Relaxed structures: P-3m1 La2O3(01-11) on Cmce LaOS(110)

3 cells of La2O3(01-11) on 2 of LaOS(110), with [10-1-1] along [1-12]; the film is strained by +3.8% and +0.6% in the plane and −2.1% along its normal. The learned potential PET-MAD placed the film on the substrate, for up to three pairs of terminations. DFT then relaxed up to 6 Å on each side of the interface, with the rest of the substrate held and the rest of the film rigid, and the same atoms of each slab alone.

The interface (70 La, 91 O and 28 S atoms), relaxed in r2SCAN+rVV10:
189
Lattice="5.9226 7.23 0 -5.9226 7.23 0 0 0 51.2" pbc="T T F"
S -2.094 7.489 6.529
S 3.828 7.489 6.529
La 0.01 5.305 6.866
La 0.01 12.535 6.866
O -1.377 3.823 7.523
O -1.377 11.053 7.523
O 1.356 3.751 7.591
O 1.356 10.981 7.591
S -3.599 7.078 7.956
S 2.324 7.078 7.956
La -0.038 2.023 8.294
La -0.038 9.253 8.294
La -2.968 4.139 9.205
La 2.954 4.139 9.205
S -0.712 6.43 9.457
S 5.21 6.43 9.457
O -1.486 2.459 10.081
O -1.486 9.689 10.081
O 1.469 2.421 10.152
O 1.469 9.651 10.152
S 0.779 5.774 10.795
S 0.779 13.004 10.795
La -2.97 8.011 10.979
La 2.952 8.011 10.979
La 0 2.924 11.937
La 0 10.154 11.937
S -2.221 5.163 12.132
S 3.702 5.163 12.132
O -4.442 8.461 12.836
O -1.481 8.488 12.777
O 1.481 8.461 12.836
O 4.442 8.488 12.777
S -3.702 4.556 13.481
S 2.221 4.556 13.481
La 0 6.795 13.676
La 0 14.025 13.676
La -2.961 8.939 14.64
La 2.961 8.939 14.64
S -0.741 3.948 14.835
S -0.741 11.178 14.835
O -4.442 7.246 15.539
O 1.481 7.246 15.539
O -1.481 7.273 15.48
O 4.442 7.273 15.48
S 0.741 3.342 16.184
S 0.741 10.572 16.184
La -2.961 5.58 16.379
La 2.961 5.58 16.379
La 0 0.494 17.343
La 0 7.724 17.343
S -2.221 2.733 17.538
S -2.221 9.963 17.538
O -4.442 6.032 18.242
O 1.481 6.032 18.242
O -1.481 6.058 18.183
O 4.442 6.058 18.183
S -3.702 9.357 18.887
S 2.221 9.357 18.887
La 0 4.365 19.083
La 0 11.595 19.083
La -2.959 6.443 20.043
La 2.969 6.536 20.017
S -0.764 1.571 20.232
S -0.795 8.721 20.251
O -1.48 4.825 20.943
O 1.469 4.829 20.925
O -1.521 12.075 20.867
O 1.43 12.032 21.016
S -5.129 8.032 21.399
S 0.777 8.081 21.474
La -3.017 10.362 21.665
La 2.916 10.529 22.032
La 0.104 5.298 22.829
S 3.71 7.678 22.825
La -0.208 12.52 22.832
S -2.396 7.304 22.988
O 1.524 3.498 23.539
O -1.638 10.742 23.504
O -1.372 3.692 23.774
O 1.22 10.797 23.759
La 0.096 1.889 24.05
La -0.242 9.081 24.035
S 2.27 6.912 24.145
S -3.905 6.808 24.348
O -0.916 12.787 25.355
O 0.637 5.521 25.457
La 2.878 4.363 25.629
O 0.193 2.154 26.307
La -1.151 4.284 26.307
O -0.433 9.373 26.27
La 0.935 11.553 26.278
La 1.037 7.477 26.932
La 4.652 7.458 26.859
O 2.865 9.117 26.915
O -3.068 5.084 27.08
La -3.077 7.522 27.124
O 2.861 5.989 27.435
O -5.165 6.633 27.556
O -1.008 6.678 27.602
O -3.066 10.103 27.756
O -0.984 3.714 28.62
O 0.75 10.943 28.584
La 0.884 2.516 29.084
La -1.112 9.753 29.083
La 2.848 9.896 29.128
O 0.995 7.777 29.473
O 4.717 7.766 29.457
O -3.114 7.678 29.55
La 0.845 13.061 29.742
La -1.083 5.823 29.76
La 2.855 6.022 29.799
O 1.026 4.65 30.275
O -1.249 11.872 30.274
O -3.082 4.753 30.381
O 0.871 2.02 31.43
O -1.103 9.25 31.43
O 2.845 9.25 31.43
La -3.077 8.11 32.04
La 0.871 8.11 32.04
La 4.819 8.11 32.04
O -1.103 6.144 32.334
O 2.845 6.144 32.334
O 0.871 13.374 32.334
La -3.077 4.174 32.628
La 0.871 4.174 32.628
La -1.103 11.404 32.628
O -1.103 3.035 33.238
O -3.077 10.265 33.238
O 0.871 10.265 33.238
O -3.078 7.528 34.333
O 0.871 7.528 34.333
O 4.819 7.528 34.333
La -5.052 6.388 34.944
La -1.103 6.388 34.944
La 2.845 6.388 34.944
O -3.078 4.421 35.237
O 0.871 4.421 35.237
O -1.103 11.651 35.237
La -1.103 2.452 35.531
La -3.077 9.682 35.531
La 0.871 9.682 35.531
O 0.871 1.313 36.141
O -1.103 8.543 36.141
O 2.845 8.543 36.141
O -1.103 5.805 37.237
O 2.845 5.805 37.237
O 0.871 13.035 37.237
La -3.077 4.665 37.847
La 0.871 4.665 37.847
La -1.103 11.895 37.847
O -1.103 2.699 38.14
O -3.078 9.929 38.14
O 0.871 9.929 38.14
La -5.051 7.959 38.435
La -1.103 7.959 38.435
La 2.845 7.959 38.435
O -3.077 6.821 39.044
O 0.871 6.821 39.044
O 4.819 6.821 39.044
O -3.076 4.124 40.129
O 0.872 4.124 40.129
O -1.102 11.354 40.129
La -1.103 2.997 40.718
La -3.077 10.226 40.718
La 0.871 10.226 40.718
O -5.055 8.283 41.103
O -1.107 8.283 41.103
O 2.842 8.283 41.103
La -3.078 6.29 41.359
La 0.871 6.29 41.359
La 4.819 6.29 41.359
O -1.103 5.125 41.962
O 2.846 5.125 41.962
O 0.872 12.354 41.962
O -1.105 2.516 42.997
O -3.08 9.746 42.997
O 0.869 9.746 42.997
La 0.866 1.348 43.581
La -1.108 8.578 43.581
La 2.841 8.578 43.581
O -3.066 6.847 43.723
O 0.883 6.847 43.723
O 4.831 6.847 43.723
La -1.111 4.559 44.211
La 2.837 4.559 44.211
La 0.863 11.79 44.211
O 0.866 3.489 44.742
O -1.108 10.719 44.742
O 2.84 10.719 44.742

The strained slab of P-3m1 La2O3(01-11) alone (42 La and 63 O atoms), relaxed in r2SCAN+rVV10:
105
Lattice="5.9226 7.23 0 -5.9226 7.23 0 0 0 33.6" pbc="T T F"
O -3.08 5.432 7.254
O 0.868 5.432 7.254
O -1.106 12.662 7.254
La -1.107 4.37 7.822
La 2.841 4.37 7.822
La 0.867 11.599 7.822
O 0.87 2.091 8.291
O -1.104 9.321 8.291
O 2.844 9.321 8.291
La -3.081 7.587 8.415
La 0.868 7.587 8.415
La 4.816 7.587 8.415
O -5.054 6.425 9.014
O -1.106 6.425 9.014
O 2.842 6.425 9.014
O -1.106 3.784 10.065
O 2.843 3.784 10.065
O 0.868 11.014 10.065
La 0.868 2.619 10.668
La -1.106 9.849 10.668
La 2.842 9.849 10.668
O -3.08 7.857 10.916
O 0.869 7.857 10.916
O 4.817 7.857 10.916
La -1.106 5.921 11.298
La 2.843 5.921 11.298
La 0.869 13.151 11.298
O -3.08 4.796 11.909
O 0.868 4.796 11.909
O -1.106 12.026 11.909
O 0.868 2.074 12.993
O -1.106 9.304 12.993
O 2.843 9.304 12.993
La -3.08 8.164 13.603
La 0.869 8.164 13.603
La 4.817 8.164 13.603
O -5.054 6.198 13.896
O -1.106 6.198 13.896
O 2.843 6.198 13.896
La -3.08 4.228 14.191
La 0.869 4.228 14.191
La -1.105 11.458 14.191
O -1.105 3.09 14.8
O -3.08 10.32 14.8
O 0.869 10.32 14.8
O -3.08 7.582 15.896
O 0.868 7.582 15.896
O 4.817 7.582 15.896
La -5.054 6.442 16.506
La -1.105 6.442 16.506
La 2.843 6.442 16.506
O -3.08 4.476 16.8
O 0.869 4.476 16.8
O -1.106 11.706 16.8
La -1.105 2.506 17.094
La -3.079 9.736 17.094
La 0.869 9.736 17.094
O 0.869 1.368 17.704
O -1.105 8.598 17.704
O 2.843 8.598 17.704
O -1.106 5.86 18.799
O 2.843 5.86 18.799
O 0.869 13.09 18.799
La -3.08 4.72 19.409
La 0.869 4.72 19.409
La -1.106 11.95 19.409
O -1.106 2.753 19.703
O -3.08 9.984 19.703
O 0.868 9.984 19.703
La -5.054 8.014 19.997
La -1.105 8.014 19.997
La 2.843 8.014 19.997
O -3.08 6.875 20.607
O 0.869 6.875 20.607
O 4.817 6.875 20.607
O -3.078 4.178 21.692
O 0.87 4.178 21.692
O -1.104 11.409 21.692
La -1.105 3.051 22.281
La -3.079 10.281 22.281
La 0.869 10.281 22.281
O 0.865 1.107 22.666
O -1.109 8.337 22.666
O 2.84 8.337 22.666
La -3.08 6.345 22.922
La 0.869 6.345 22.922
La 4.817 6.345 22.922
O -1.105 5.179 23.525
O 2.844 5.179 23.525
O 0.869 12.409 23.525
O -1.108 2.571 24.559
O -3.082 9.8 24.559
O 0.866 9.8 24.559
La 0.864 1.403 25.143
La -1.11 8.633 25.143
La 2.838 8.633 25.143
O -3.068 6.902 25.286
O 0.88 6.902 25.286
O 4.829 6.902 25.286
La -1.114 4.614 25.774
La 2.835 4.614 25.774
La 0.86 11.844 25.774
O 0.864 3.544 26.305
O -1.11 10.774 26.305
O 2.838 10.774 26.305
